Relaxed structures: amorphous SiO2/HfO2 with an oxide layer of 75% Dy and 25% P

Each slab has the added oxide between SiO2 below and HfO2 above. Learned potentials melted, quenched and relaxed it. DFT then relaxed only its middle, for up to 12 steps.

A slab (Dy6Hf24O110P2Si24), relaxed in r2SCAN:
166
Lattice="10.5 0 0 0 10.5 0 0 0 29" pbc="T T F"
O 3.967 4.629 5.002
O 3.258 1.998 5.237
O 1.226 3.705 5.293
O 4.621 7.228 5.335
Si 2.859 3.557 5.597
O 6.643 5.344 5.665
Si 5.016 5.669 5.749
O 9.304 4.615 6.045
O 6.356 9.007 5.999
O 9.648 1.973 6.065
O 8.404 7.239 6.103
O 3.869 9.921 6.053
O 8.76 9.915 6.226
Si 10.417 3.417 6.275
Si 4.815 8.59 6.269
Si 8.084 5.656 6.429
Si 3.644 0.997 6.484
Si 7.81 8.662 6.631
Si 8.967 0.831 7.014
O 5.014 1.647 7.072
O 2.965 3.715 7.208
O 4.716 5.544 7.327
O 2.458 1.23 7.626
O 7.546 1.38 7.572
O 0.539 3.223 7.794
O 4.599 8.04 7.798
O 2.336 6.853 7.982
O 8.011 5.58 8.058
Si 6.07 1.26 8.219
Si 2.073 2.758 8.16
Si 3.93 6.607 8.224
O 9.85 0.458 8.308
O 7.625 8.585 8.264
O 5.637 10.237 8.588
O 10.43 6.488 8.782
O 0.984 8.976 8.874
Si 1.21 7.383 9.044
Si 8.953 6.078 9.348
Si 6.637 9.209 9.345
Si 0.335 10.324 9.41
O 5.801 1.919 9.716
O 2.428 3.104 9.706
O 4.015 6.125 9.811
O 1.398 0.888 9.921
O 8.413 7.261 10.316
O 8.982 4.821 10.373
O 6.185 8.112 10.388
O 7.4 10.493 10.431
O 1.625 6.963 10.548
O 6.388 4.441 10.645
O 9.939 9.758 10.615
Si 6.042 0.936 11.014
Si 1.754 2.067 11.029
Si 3.093 6.686 11.119
Dy 4.417 3.941 11.169
O 5.039 10.245 11.298
O 0.384 2.986 11.411
Si 7.746 4.735 11.417
O 3.607 8.129 11.528
Si 8.738 10.144 11.542
Si 7.309 7.599 11.599
O 3.254 2.157 11.76
O 3.244 5.51 12.218
O 8.999 1.019 12.299
O 6.228 1.795 12.33
O 7.494 6.119 12.327
O 8.152 8.872 12.287
Si 4.735 8.956 12.31
O 1.163 1.072 12.429
O 8.095 3.608 12.544
Si 10.322 2.007 12.633
O 5.939 7.923 12.741
Si 6.814 2.993 13.334
O 5.631 4.093 13.371
O 4.143 9.659 13.585
Dy 2.975 1.113 13.784
O 10.106 2.565 14.097
O 0.825 5.62 14.403
O 1.595 9.992 14.448
Hf 2.632 5.131 14.514
Dy 6.003 6.227 14.453
O 3.254 3.177 14.614
O 7.181 2.407 14.797
O 3.754 6.739 14.887
O 10.351 8.424 15.357
O 7.927 6.593 15.517
P 0.539 9.752 15.533
O 4.184 0.725 15.625
O 10.006 0.383 15.706
Dy 3.74 9.097 15.692
Hf 9.027 2.199 15.801
Dy 10.104 6.283 15.993
Dy 4.839 2.698 16.092
O 5.39 4.953 16.23
O 5.606 7.829 16.189
O 9.403 4.042 16.431
O 2.506 5.028 16.591
O 1.496 9.781 16.767
Hf 7.246 7.377 17.189
Hf 4.219 6.195 17.33
O 8.052 1.972 17.601
O 3.343 8.021 17.669
O 8.269 9.004 17.77
O 3.556 2.488 17.895
O 0.361 7.433 17.913
O 0.324 2.423 18.026
O 8.486 6.015 18.209
Hf 2.217 3.962 18.317
Hf 9.167 3.817 18.453
Hf 1.75 8.798 18.534
O 5.965 6.655 18.628
O 5.463 0.582 18.821
O 0.471 4.872 18.784
O 3.562 5.202 18.925
O 7.109 3.816 19
O 10.256 9.957 19.001
P 8.826 9.395 19.133
O 2.196 0.133 19.446
Hf 7.009 1.721 19.455
Hf 3.847 1.409 19.577
Hf 0.438 1.366 19.661
Hf 10.408 6.541 19.68
O 7.978 10.41 19.817
Hf 7.131 5.534 19.889
O 8.907 8.114 20.043
O 9.091 2.412 20.077
O 1.976 2.69 20.117
O 1.565 7.74 20.2
O 5.319 2.65 20.269
O 8.979 5.174 20.387
O 0.112 1.426 21.811
O 3.616 1.426 21.816
O 7.113 1.428 21.814
O 0.114 6.675 21.812
O 3.616 6.676 21.814
O 7.109 6.677 21.816
O 0.116 3.951 22.007
O 3.617 3.953 22.007
O 7.111 3.954 22.009
O 0.114 9.203 22.007
O 3.617 9.203 22.008
O 7.112 9.205 22.006
Hf 1.866 2.837 22.295
Hf 5.364 2.836 22.299
Hf 8.863 2.837 22.296
Hf 1.864 8.089 22.293
Hf 5.364 8.086 22.297
Hf 8.863 8.088 22.296
Hf 0.115 0.176 23.396
Hf 3.617 0.172 23.399
Hf 7.115 0.174 23.398
Hf 0.116 5.423 23.395
Hf 3.616 5.423 23.398
Hf 7.113 5.422 23.4
O 1.86 1.469 23.768
O 5.368 1.467 23.774
O 8.866 1.467 23.771
O 1.867 4.275 23.822
O 5.362 4.273 23.829
O 8.864 4.273 23.822
O 1.861 6.717 23.765
O 5.364 6.716 23.772
O 8.866 6.714 23.766
O 1.867 9.527 23.82
O 5.365 9.524 23.825
O 8.863 9.525 23.822

A slab (Dy6Hf24O110P2Si24), relaxed in r2SCAN:
166
Lattice="10.5 0 0 0 10.5 0 0 0 30" pbc="T T F"
O 2.502 4.258 5.414
O 5.231 5.897 5.636
O 10.445 3.09 5.833
Si 3.899 4.96 6.064
O 7.493 2.953 6.258
O 7.966 6.501 6.293
Si 1.437 3.488 6.427
O 4.702 3.563 6.391
Si 9.06 3.06 6.773
Si 6.396 6.218 6.78
O 0.376 6.528 6.806
O 3.147 6.063 7.037
O 2.119 2.193 7.091
Si 6.14 3.351 7.141
Si 9.309 6.097 7.176
O 9.16 4.525 7.417
O 5.918 7.503 7.636
O 6.425 4.864 7.718
Si 1.668 5.991 7.727
O 9.197 1.808 7.806
O 1.319 4.409 7.787
O 5.834 2.175 8.21
O 5.696 10.062 8.375
O 3.481 0.656 8.456
Si 2.323 1.757 8.644
O 9.209 6.753 8.624
Si 6.169 8.598 8.796
Si 5.029 0.92 8.875
O 7.749 8.847 8.987
O 0.892 1.212 9.165
O 1.892 6.64 9.206
Si 9.854 1.72 9.289
O 2.894 2.735 9.82
O 9.653 3.281 9.911
Si 8.625 7.595 9.874
O 9.113 0.584 10.104
O 5.327 8.102 10.066
O 4.949 1.204 10.471
Si 9.526 4.645 10.831
O 8.569 6.051 10.784
Si 1.806 6.223 10.787
O 9.522 8.55 10.848
O 0.48 5.323 10.98
Si 3.723 2.074 11.074
O 2.975 5.324 11.415
O 5.46 5.823 11.384
Si 9.448 10.119 11.37
Si 5.603 7.451 11.524
O 1.863 7.581 11.679
O 0.379 0.116 11.927
O 2.771 1.211 12.049
O 4.292 3.276 11.969
O 7.071 7.812 11.992
Si 4.367 4.91 12.139
O 9.114 3.979 12.273
O 8.212 10.472 12.316
O 4.403 8.003 12.491
O 6.607 3.627 12.704
Si 1.638 0.403 12.874
Si 2.855 8.03 12.907
O 5.862 1.019 13.205
P 7.967 3.682 13.301
Dy 8.63 7.06 13.331
O 2.3 9.499 13.378
Si 7.388 0.728 13.467
O 4.5 5.027 13.743
O 9.884 8.667 13.726
O 8.258 2.203 13.82
O 1.188 1.255 14.183
Dy 5.034 2.691 14.235
O 8.09 4.847 14.283
O 2.606 7.154 14.253
O 7.648 10.352 14.8
O 10.314 6.122 14.859
O 2.91 3.208 14.96
O 0.164 3.405 15.11
Dy 0.748 8.089 15.103
O 7.403 7.627 15.159
Si 1.537 2.442 15.325
Dy 3.272 5.412 15.491
O 6.422 3.627 15.819
Si 10.402 4.859 15.85
Si 7.248 9.128 15.858
Dy 9.784 0.738 16.136
O 5.571 1.436 16.183
Dy 7.013 5.724 16.314
O 1.039 9.754 16.324
O 5.807 9.233 16.56
O 8.075 1.984 16.735
P 6.614 2.369 16.739
O 1.355 5.03 16.656
O 1.368 1.781 16.766
O 8.606 9.393 16.756
O 9.125 4.954 16.881
O 4.86 5.477 16.921
Hf 1.687 10.042 18.149
O 6.31 2.835 18.222
O 3.553 0.445 18.267
O 10.131 0.497 18.302
O 3.442 3.144 18.441
O 3.276 8.472 18.373
O 10.35 3.121 18.547
O 7.081 8.133 18.52
Hf 5.159 9.684 18.491
O 6.903 0.264 18.578
Hf 1.655 4.13 18.619
O 7.012 5.318 18.55
O 10.495 8.532 18.606
Hf 4.941 4.558 18.823
Hf 8.613 9.622 18.845
Hf 8.937 4.57 18.978
O 3.01 5.59 19.051
O 0.285 5.559 19.176
O 1.614 0.656 19.956
Hf 3.432 1.727 19.951
Hf 10.337 1.716 20.004
Hf 3.473 7.31 20.002
Hf 6.813 1.695 20.052
Hf 6.925 6.959 20.059
Hf 10.375 7.275 20.101
O 5.102 0.63 20.238
O 5.149 5.987 20.211
O 8.63 0.638 20.339
O 5.156 8.497 20.334
O 8.514 3.177 20.4
O 8.68 5.981 20.362
O 1.663 3.183 20.466
O 5.168 3.2 20.47
O 8.655 8.449 20.545
O 1.686 8.104 20.585
O 3.392 2.01 22.162
O 6.894 2.013 22.16
O 10.395 2.01 22.161
O 3.393 7.261 22.164
O 6.897 7.262 22.163
O 10.396 7.261 22.163
O 3.399 4.537 22.357
O 6.9 4.539 22.355
O 10.4 4.538 22.358
O 3.398 9.786 22.358
O 6.899 9.788 22.355
O 10.399 9.786 22.357
Hf 1.649 3.422 22.647
Hf 5.149 3.424 22.645
Hf 8.649 3.424 22.645
Hf 1.648 8.673 22.649
Hf 5.148 8.674 22.646
Hf 8.648 8.674 22.648
Hf 3.399 0.759 23.746
Hf 6.899 0.76 23.744
Hf 10.399 0.759 23.745
Hf 3.401 6.007 23.748
Hf 6.9 6.008 23.747
Hf 10.401 6.009 23.748
O 1.645 2.052 24.12
O 5.146 2.054 24.116
O 8.646 2.054 24.117
O 1.646 7.302 24.123
O 5.146 7.303 24.119
O 8.649 7.303 24.121
O 1.651 4.861 24.172
O 5.151 4.862 24.171
O 8.65 4.862 24.171
O 1.649 10.111 24.172
O 5.15 10.112 24.17
O 8.649 10.112 24.171

A slab (Dy6Hf24O110P2Si24), relaxed in r2SCAN:
166
Lattice="10.5 0 0 0 10.5 0 0 0 29" pbc="T T F"
O 4.016 4.548 5.06
O 9.2 5.596 5.132
O 5.059 8.904 5.141
O 1.372 5.433 5.179
O 3.246 7.139 5.239
O 6.581 5.103 5.266
O 7.426 7.683 5.305
O 5.934 2.507 5.424
O 7.062 10.428 5.378
O 8.515 2.015 5.527
O 2.529 9.743 5.518
Si 2.9 5.617 5.647
O 0.161 3.307 5.7
Si 5.436 4.038 5.731
Si 7.759 6.128 5.714
O 0.315 0.647 5.83
Si 3.629 8.592 5.811
Si 6.535 8.962 5.807
Si 0.003 4.905 5.853
Si 7.073 1.446 5.957
Si 9.963 1.967 6.23
Si 1.467 10.311 6.603
O 5.168 4.098 7.346
O 2.956 5.472 7.272
O 7.894 6.068 7.325
O 0.84 8.974 7.321
O 3.792 8.636 7.447
O 6.391 8.9 7.446
O 10.377 5.223 7.452
O 7.075 1.338 7.576
O 2.117 0.875 7.676
O 9.82 1.981 7.85
O 5.305 6.587 7.806
Si 4.356 5.309 8.071
O 4.625 1.343 8.155
Si 5.158 8.145 8.188
Si 9.157 5.873 8.305
Si 6.074 1.586 8.79
O 9.655 7.4 8.77
Si 0.015 8.803 8.772
Si 3.184 1.096 8.87
O 9.641 10.19 9.107
O 6.386 3.091 9.239
Si 9.705 1.347 9.322
O 8.638 4.864 9.454
O 2.873 2.429 9.74
O 4.421 5.112 9.702
O 5.329 8.366 9.727
O 3.151 10.339 9.918
O 6.171 0.568 10.043
Si 7.681 3.671 10.02
O 1.121 8.645 9.967
O 8.607 2.313 10.093
O 0.522 1.593 10.21
Si 1.633 2.629 10.787
Si 2.318 9.286 10.84
O 1.309 4.155 11.058
O 6.794 4.407 11.197
Si 5.248 4.982 11.152
Si 4.987 8.034 11.245
O 3.354 8.095 11.332
Si 6.287 0.323 11.624
O 5.406 6.551 11.693
O 7.814 0.657 12.008
O 5.857 9.204 12.009
O 4.266 4.251 12.193
O 1.83 9.89 12.238
O 1.981 1.947 12.255
Dy 2.246 5.321 12.546
O 5.258 1.031 12.63
O 10.205 0.513 13.107
Si 1.298 0.67 13.076
Si 8.637 0.898 13.416
O 0.655 6.552 13.432
Dy 3.931 2.402 13.809
O 8.673 2.363 14.055
O 2.468 4.116 14.262
Dy 5.561 9.821 14.339
O 7.88 10.328 14.367
O 2.016 0.902 14.51
O 4.002 8.432 14.615
P 0.273 7.07 14.807
O 9.329 7.538 15.001
O 5.133 3.406 15.213
O 1.195 8.209 15.241
O 4.735 0.896 15.478
O 7.806 4.664 15.643
O 6.665 8.278 15.585
Dy 5.634 5.294 15.85
O 0.451 5.89 15.859
O 0.553 3.047 16.014
Hf 8.905 2.958 15.985
O 3.421 6.037 16.102
Hf 2.022 4.455 16.194
Hf 2.999 8.058 16.221
Dy 8.781 9.616 16.231
O 10.08 0.757 16.483
Hf 1.496 1.169 16.527
O 7.437 1.799 16.675
Hf 5.513 2.123 16.867
Dy 8.816 6.133 16.896
P 6.197 8.196 17.044
O 2.916 2.704 17.092
O 2.356 9.89 17.085
O 4.748 8.517 17.325
O 6.531 6.757 17.454
O 5.609 4.082 17.694
O 9.397 4.156 17.692
O 9.52 8.179 17.688
O 6.967 9.338 17.752
O 2.153 4.795 18.32
O 2.346 7.733 18.388
O 5.365 1.055 18.636
O 1.733 1.111 18.792
Hf 2.395 2.952 19.197
O 8.326 6.222 19.152
Hf 2.26 9.652 19.163
Hf 9.412 4.58 19.622
Hf 5.694 4.779 19.564
Hf 9.39 7.884 19.596
Hf 5.897 9.97 19.582
O 4.359 6.195 19.723
Hf 2.345 6.252 19.667
O 0.27 6.269 19.811
O 4.103 9.251 20.012
O 0.667 3.494 20.082
O 4.156 3.483 20.054
O 7.553 3.833 20.091
O 7.64 8.917 20.133
O 0.629 8.963 20.075
O 2.374 4.997 21.721
O 5.876 4.998 21.72
O 9.374 4.997 21.719
O 2.373 10.249 21.732
O 5.876 10.248 21.73
O 9.372 10.248 21.735
O 2.374 2.468 21.919
O 5.872 2.469 21.921
O 9.373 2.469 21.921
O 2.374 7.723 21.925
O 5.873 7.721 21.924
O 9.374 7.722 21.925
Hf 0.624 3.583 22.202
Hf 4.123 3.582 22.204
Hf 7.622 3.584 22.202
Hf 0.624 8.836 22.217
Hf 4.124 8.835 22.215
Hf 7.623 8.835 22.216
Hf 2.373 0.999 23.314
Hf 5.873 0.997 23.314
Hf 9.372 1.001 23.316
Hf 2.373 6.244 23.307
Hf 5.873 6.244 23.307
Hf 9.373 6.243 23.307
O 0.624 2.145 23.731
O 4.122 2.143 23.735
O 7.621 2.144 23.733
O 0.623 4.948 23.677
O 4.125 4.948 23.677
O 7.626 4.949 23.677
O 0.624 7.389 23.736
O 4.122 7.388 23.737
O 7.621 7.389 23.735
O 0.624 10.203 23.692
O 4.128 10.2 23.689
O 7.621 10.202 23.691

A slab (Dy6Hf24O110P2Si24), relaxed in r2SCAN:
166
Lattice="10.5 0 0 0 10.5 0 0 0 30" pbc="T T F"
O 6.726 3.791 5.385
O 4.233 2.712 5.455
O 1.91 1.123 5.844
O 9.252 4.657 5.881
O 4.84 5.424 6.049
Si 5.255 3.833 6.07
O 0.233 6.815 6.198
O 0.331 9.541 6.22
Si 3.357 1.663 6.371
Si 7.985 3.82 6.413
O 4.16 0.255 6.599
O 8.288 2.269 6.731
O 8.543 8.26 6.674
Si 10.364 5.351 6.837
Si 10.164 8.204 6.833
Si 1.011 0.326 6.946
O 1.026 4.237 6.979
O 6.202 9.382 7.073
O 4.175 7.852 7.205
Si 4.406 6.244 7.415
Si 4.647 9.438 7.452
O 10.489 1.35 7.651
O 2.946 2.609 7.652
O 5.408 3.419 7.667
Si 7.622 9.087 7.727
O 7.623 4.59 7.803
O 3.037 5.492 7.805
Si 8.918 1.454 7.97
Si 2.288 4.052 7.981
O 8.337 10.475 8.063
O 1.908 10.267 8.17
O 9.9 5.67 8.369
O 10.433 8.205 8.447
O 5.475 5.844 8.623
Si 6.268 4.406 8.656
O 4.267 9.809 8.993
O 7.386 8.302 9.112
O 8.599 2.178 9.367
Si 10.288 6.881 9.375
Si 2.823 10.331 9.457
O 2.033 4.073 9.612
O 3.144 1.307 10.021
O 6.243 4.106 10.231
O 8.93 6.75 10.379
O 0.878 6.877 10.514
Si 7.549 7.628 10.586
O 1.934 9.582 10.583
O 10.476 0.991 10.88
Si 9.205 2.048 10.887
Si 2.618 4.486 11.079
O 3.957 5.412 11.054
O 6.342 6.663 11.071
Si 5.589 5.217 11.333
O 9.764 3.462 11.5
Si 3.46 1.613 11.563
Si 1.014 10.451 11.602
O 8.031 1.494 11.831
O 8.086 8.57 11.797
O 3.104 3.144 11.87
O 1.39 4.869 12.123
O 4.832 1.269 12.22
Dy 10.107 7.393 12.273
O 2.209 0.8 12.376
O 0.148 9.496 12.547
Si 0.242 3.88 12.746
O 5.907 4.53 12.727
Dy 6.444 2.487 13.187
Dy 8.474 10.288 13.194
O 0.626 2.606 13.647
O 6.497 0.06 13.91
O 9.996 4.82 13.878
O 9.295 7.192 14.304
O 3.854 9.676 14.269
Dy 2.41 1.507 14.508
O 8.144 2.34 14.474
Si 5.218 0.111 14.788
O 4.646 1.568 15.072
Si 10.067 6.04 15.073
O 1.048 0.051 15.186
O 9.08 10.114 15.234
O 1.117 6.491 15.275
O 4.05 7.265 15.39
Dy 9.735 3.009 15.542
P 3.953 8.753 15.553
O 1.809 2.947 16.002
O 5.249 9.489 16.096
P 10.322 10.295 16.056
O 9.684 5.181 16.428
O 2.784 8.985 16.497
Hf 2.27 6.978 16.771
O 10.141 1.171 16.852
O 0.015 9.059 16.94
O 3.083 5.117 16.984
Si 2.374 3.693 17.27
O 3.462 2.998 18.266
O 1.141 3.799 18.378
O 1.017 6.848 18.416
O 9.045 3.364 18.505
O 3.564 7.218 18.475
O 6.094 3.307 18.631
O 8.963 6.993 18.626
O 6.14 7.126 18.643
Hf 9.973 5.229 18.737
Dy 4.903 5.268 18.652
O 8.855 10.382 18.706
O 3.668 10.475 18.688
O 6.126 10.483 18.71
O 0.864 10.473 18.936
Hf 9.98 1.548 18.959
Hf 4.883 1.628 19.047
Hf 10.043 8.728 18.962
Hf 4.859 8.776 19.034
Hf 7.462 3.451 20.125
Hf 7.479 6.936 20.143
Hf 2.204 3.466 20.229
O 3.327 5.157 20.162
O 8.595 5.157 20.241
Hf 2.233 6.935 20.159
Hf 7.476 10.414 20.211
Hf 2.322 10.461 20.215
O 8.556 1.697 20.412
O 3.39 1.777 20.484
O 0.773 5.218 20.538
O 3.386 8.68 20.483
O 8.583 8.673 20.468
O 0.786 1.923 20.559
O 6.114 5.205 20.583
O 0.829 8.527 20.58
O 6.06 1.697 20.675
O 6.056 8.735 20.66
O 1.96 3.467 22.29
O 7.21 3.469 22.29
O 1.957 6.957 22.291
O 7.209 6.959 22.291
O 1.956 10.458 22.288
O 7.205 10.463 22.286
O 4.682 3.459 22.49
O 9.931 3.461 22.484
O 4.68 6.957 22.491
O 9.93 6.96 22.488
O 4.677 10.455 22.484
O 9.929 10.461 22.478
Hf 0.543 1.711 22.77
Hf 5.791 1.707 22.772
Hf 0.546 5.21 22.774
Hf 5.796 5.209 22.778
Hf 0.542 8.71 22.771
Hf 5.792 8.707 22.774
Hf 3.207 3.457 23.877
Hf 8.458 3.459 23.874
Hf 3.206 6.955 23.879
Hf 8.458 6.96 23.877
Hf 3.205 10.453 23.875
Hf 8.457 10.459 23.87
O 1.909 1.711 24.244
O 7.16 1.713 24.243
O 1.909 8.707 24.247
O 7.161 8.714 24.245
O 4.35 1.702 24.297
O 9.602 1.707 24.295
O 1.913 5.21 24.252
O 4.355 5.205 24.303
O 7.164 5.212 24.253
O 9.605 5.208 24.297
O 4.351 8.707 24.302
O 9.602 8.713 24.296

A slab (Dy6Hf24O110P2Si24), relaxed in r2SCAN:
166
Lattice="10.5 0 0 0 10.5 0 0 0 30" pbc="T T F"
O 2.177 1.953 5.233
O 4.917 3.121 5.495
O 10.025 1.533 5.651
O 7.594 2.522 5.747
O 1.139 9.95 5.753
O 7.888 10.375 5.88
Si 1.027 1.058 6.011
Si 3.613 2.255 6.006
O 4.228 0.771 6.18
Si 8.544 1.323 6.295
Si 6.32 3.353 6.332
O 6.665 4.953 6.339
O 7.317 7.693 6.277
O 0.892 7.412 6.491
O 9.104 5.886 6.612
O 3.289 8.769 6.631
O 0.946 4.78 6.834
Si 1.653 8.799 6.8
Si 7.544 6.204 6.919
Si 7.343 9.203 6.88
Si 0.102 6.146 7.141
Si 4.272 9.977 7.149
O 3.107 3.1 7.306
O 5.803 9.532 7.272
O 1.308 1.248 7.616
O 6.145 2.661 7.81
Si 2.081 4.221 7.841
O 8.712 1.345 7.94
O 3.034 5.487 8.197
O 8.376 9.32 8.16
O 1.35 9.315 8.341
O 3.615 0.023 8.534
O 7.179 6.339 8.498
Si 2.012 0.276 8.728
O 10.498 6.438 8.721
Si 8.544 0.18 9.064
O 5.193 4.499 9.111
O 1.433 3.682 9.225
Si 5.791 3.031 9.33
Si 4.012 5.475 9.482
O 7.012 0.424 9.615
O 4.705 6.922 9.629
Si 6.344 6.935 9.808
O 4.636 2.17 10.062
O 7.094 3.265 10.246
O 9.554 0.144 10.296
O 2.3 0.773 10.305
Si 10.107 6.164 10.265
O 6.665 8.431 10.324
O 9.03 4.977 10.518
Si 1.712 4.228 10.718
O 3.291 4.754 10.823
Si 6.438 9.969 10.802
O 9.714 7.559 10.947
Si 3.844 1.062 10.962
O 0.936 5.596 11.008
O 6.641 5.872 10.975
Si 7.582 4.553 11.131
O 4.876 10.281 11.083
O 1.325 3.072 11.751
Si 9.095 0.198 11.888
O 7.49 10.366 12.008
O 9.522 1.689 12.378
O 3.727 1.648 12.493
Si 9.779 7.902 12.555
O 7.412 4.144 12.652
O 9.879 9.536 12.673
Si 0.318 2.532 12.926
O 8.357 7.338 13.1
O 0.477 7.192 13.283
Dy 4.294 3.78 13.382
O 5.85 7.329 13.613
O 3.723 8.749 13.682
O 10.372 3.847 13.787
O 3.67 6.181 13.888
O 1.09 1.531 13.958
P 4.413 7.508 14.221
Dy 3.128 0.354 14.379
Dy 1.429 5.683 14.406
Si 7.35 7.415 14.352
O 2.556 3.722 14.495
O 5.792 3.057 14.746
Dy 8.002 3.965 14.662
O 7.522 8.771 15.16
O 7.581 6.096 15.318
O 4.984 0.395 15.572
Hf 0.955 2.746 15.698
O 4.628 7.627 15.742
O 9.379 2.538 15.775
O 1.067 7.255 16.023
O 2.599 9.334 16.201
O 2.49 1.537 16.259
O 0.693 4.691 16.303
O 0.106 9.602 16.339
Hf 5.721 2.234 16.595
P 1.275 8.682 16.601
O 7.204 3.79 16.904
Hf 4.789 9.327 16.949
Dy 8.421 9.538 16.901
O 7.448 1.22 17.436
O 4.222 3.328 17.376
Hf 8.941 2.931 17.701
Dy 7.414 6.042 17.651
O 6.455 8.478 17.714
O 0.383 1.962 17.816
Hf 0.462 6.076 17.846
O 9.193 7.532 17.902
O 4.858 0.766 18.038
O 1.289 8.246 18.103
Hf 3.002 1.625 18.198
O 9.319 4.855 18.207
O 2.318 5.667 18.31
O 5.471 5.964 18.614
O 3.928 8.813 18.679
Hf 3.913 4.72 18.834
O 8.864 10.089 19.097
O 2.085 0.152 19.219
O 2.477 3.096 19.419
Hf 0.082 0.742 19.522
Hf 6.836 1.013 19.458
O 5.779 2.732 19.541
O 8.935 2.207 19.606
Hf 5.579 7.929 19.722
Hf 9.28 8.186 19.891
Hf 2.207 8.549 19.903
O 0.363 6.815 20.027
O 7.501 7.024 20.088
O 6.217 9.782 20.054
O 3.751 7.04 20.292
O 0.374 9.394 20.443
O 3.958 4.453 20.917
O 0.379 4.246 21.127
O 7.437 4.307 21.108
O 0.456 1.714 21.254
O 7.3 1.71 21.35
O 3.886 1.943 21.412
Hf 2.203 3.296 21.5
Hf 5.653 3.268 21.519
Hf 9.134 3.316 21.538
O 2.132 7.733 21.924
O 5.634 7.732 21.918
O 9.146 7.729 21.923
Hf 0.404 6.195 22.122
Hf 3.903 6.198 22.121
Hf 7.408 6.196 22.12
O 2.152 5.21 22.619
O 5.653 5.212 22.618
O 9.152 5.206 22.628
O 2.137 10.303 22.6
O 5.642 10.305 22.589
O 9.137 10.299 22.603
Hf 0.382 0.902 23.148
Hf 3.884 0.904 23.138
Hf 7.385 0.903 23.149
O 2.142 2.24 23.303
O 5.641 2.24 23.305
O 9.143 2.236 23.321
Hf 2.139 8.635 23.729
Hf 5.64 8.64 23.724
Hf 9.143 8.632 23.731
O 0.394 7.381 23.867
O 3.893 7.385 23.861
O 7.393 7.387 23.858
O 0.389 9.822 24.449
O 3.895 9.826 24.441
O 7.383 9.825 24.449
